Relaxed structures from a DFT study of Te at the Σ5 (210)[001] symmetric tilt grain boundary in fcc Cu

They can include metastable forms and reference structures, such as a clean host or a free molecule. Learned potentials proposed many of the starting structures, and made any amorphous part.

A slab (Cu179Te), relaxed in r2SCAN with the first 30 atoms held:
180
Lattice="10.727 0 0 3.5757 7.9954 0 0 0 36.25" pbc="T T F"
Cu 2.678 0.809 16.051
Cu 6.254 0.809 16.051
Cu 9.829 0.809 16.051
Cu 4.466 4.806 16.051
Cu 8.042 4.806 16.051
Cu 11.617 4.806 16.051
Cu 4.466 2.399 16.594
Cu 8.042 2.399 16.594
Cu 11.617 2.399 16.594
Cu 6.254 6.396 16.594
Cu 9.829 6.396 16.594
Cu 13.405 6.396 16.594
Cu 2.678 3.949 17.728
Cu 6.254 3.949 17.728
Cu 9.829 3.949 17.728
Cu 4.466 7.947 17.728
Cu 8.042 7.947 17.728
Cu 11.617 7.947 17.728
Cu 4.466 2.401 18.861
Cu 8.042 2.401 18.861
Cu 11.617 2.401 18.861
Cu 6.254 6.399 18.861
Cu 9.829 6.399 18.861
Cu 13.405 6.399 18.861
Cu 2.678 0.811 19.405
Cu 6.254 0.811 19.405
Cu 9.829 0.811 19.405
Cu 4.466 4.809 19.405
Cu 8.042 4.809 19.405
Cu 11.617 4.809 19.405
Cu 0.887 1.621 6.49
Cu 4.463 1.621 6.49
Cu 8.038 1.621 6.489
Cu 2.674 5.619 6.489
Cu 6.251 5.619 6.49
Cu 9.826 5.619 6.489
Cu 2.675 3.203 7.163
Cu 6.251 3.203 7.163
Cu 9.826 3.203 7.163
Cu 4.463 7.2 7.163
Cu 8.038 7.201 7.163
Cu 11.614 7.2 7.162
Cu 2.675 0.788 7.912
Cu 6.251 0.787 7.912
Cu 9.826 0.787 7.912
Cu 4.463 4.785 7.912
Cu 8.039 4.785 7.912
Cu 11.614 4.785 7.911
Cu 4.463 2.421 8.767
Cu 8.039 2.421 8.767
Cu 11.614 2.421 8.767
Cu 6.251 6.419 8.767
Cu 9.826 6.419 8.767
Cu 13.402 6.419 8.767
Cu 0.888 0.017 9.56
Cu 4.463 0.017 9.56
Cu 8.039 0.017 9.56
Cu 2.675 4.014 9.559
Cu 6.252 4.014 9.56
Cu 9.827 4.014 9.56
Cu 11.615 5.604 10.349
Cu 2.676 1.606 10.351
Cu 6.252 1.606 10.35
Cu 9.828 1.606 10.35
Cu 4.464 5.604 10.35
Cu 8.04 5.604 10.351
Cu 4.465 3.206 11.158
Cu 8.041 3.206 11.158
Cu 11.616 3.206 11.157
Cu 6.253 7.204 11.157
Cu 9.828 7.203 11.157
Cu 13.404 7.203 11.157
Cu 0.889 0.811 11.952
Cu 4.465 0.811 11.952
Cu 8.04 0.811 11.952
Cu 2.677 4.809 11.951
Cu 6.252 4.809 11.952
Cu 9.828 4.809 11.952
Cu 2.676 2.417 12.757
Cu 6.252 2.417 12.757
Cu 9.828 2.417 12.757
Cu 4.465 6.415 12.756
Cu 8.04 6.415 12.757
Cu 11.616 6.414 12.756
Cu 2.677 0.017 13.563
Cu 6.252 0.017 13.564
Cu 9.828 0.017 13.564
Cu 4.464 4.015 13.564
Cu 8.04 4.015 13.564
Cu 11.616 4.015 13.564
Cu 0.89 1.601 14.327
Cu 4.465 1.602 14.327
Cu 8.04 1.602 14.326
Cu 2.677 5.599 14.326
Cu 6.253 5.599 14.327
Cu 9.829 5.6 14.326
Cu 2.678 3.241 15.163
Cu 6.254 3.241 15.163
Cu 9.83 3.241 15.162
Cu 4.466 7.238 15.163
Cu 8.041 7.238 15.163
Cu 11.617 7.239 15.161
Cu 2.678 3.24 20.296
Cu 6.254 3.243 20.294
Cu 9.83 3.24 20.294
Cu 4.466 7.239 20.296
Cu 8.041 7.239 20.294
Cu 11.617 7.238 20.294
Cu 0.89 1.605 21.133
Cu 4.464 1.602 21.131
Cu 8.041 1.603 21.131
Cu 2.679 5.601 21.134
Cu 6.253 5.6 21.131
Cu 9.828 5.6 21.132
Cu 2.677 0.02 21.888
Cu 6.252 0.018 21.885
Cu 9.828 0.02 21.885
Cu 4.463 4.017 21.888
Cu 8.042 4.018 21.887
Cu 11.617 4.018 21.887
Cu 2.678 2.418 22.71
Cu 6.251 2.417 22.698
Cu 9.827 2.421 22.702
Cu 4.467 6.415 22.704
Cu 8.038 6.417 22.702
Cu 11.616 6.417 22.704
Cu 0.89 0.81 23.506
Cu 4.462 0.811 23.509
Cu 8.038 0.812 23.505
Cu 2.672 4.812 23.509
Cu 6.252 4.809 23.506
Cu 9.831 4.813 23.511
Cu 4.465 3.212 24.294
Cu 8.038 3.211 24.289
Cu 11.614 3.21 24.292
Cu 6.251 7.207 24.296
Cu 9.825 7.21 24.291
Cu 13.406 7.211 24.291
Cu 2.676 1.605 25.115
Cu 6.247 1.609 25.098
Cu 9.83 1.608 25.097
Cu 4.463 5.605 25.103
Cu 8.04 5.606 25.102
Cu 11.614 5.612 25.112
Cu 0.893 0.004 25.91
Cu 4.459 0.004 25.91
Cu 8.037 0.009 25.896
Cu 2.677 4.005 25.895
Cu 6.25 4.003 25.901
Cu 9.823 4.005 25.897
Cu 4.459 2.415 26.703
Cu 8.039 2.419 26.682
Cu 11.616 2.413 26.699
Cu 6.253 6.408 26.699
Cu 9.811 6.424 26.703
Cu 13.413 6.423 26.7
Cu 2.674 0.816 27.505
Cu 6.246 0.839 27.485
Cu 9.829 0.826 27.482
Cu 4.471 4.823 27.489
Cu 8.034 4.81 27.491
Cu 11.608 4.815 27.474
Cu 2.669 3.214 28.314
Cu 9.841 3.178 28.342
Cu 11.609 7.183 28.315
Cu 6.239 3.201 28.359
Cu 4.461 7.191 28.358
Cu 8.042 7.196 28.352
Cu 0.879 1.616 29.119
Cu 4.472 1.622 29.118
Cu 8.036 1.621 29.068
Cu 2.661 5.613 29.077
Cu 6.261 5.6 29.129
Cu 9.828 5.603 29.076
Cu 6.305 0.026 29.762
Cu 9.766 0.029 29.762
Cu 4.435 4.041 29.767
Cu 8.061 4.01 29.768
Cu 11.616 4.045 29.764
Te 2.679 0.03 30.253
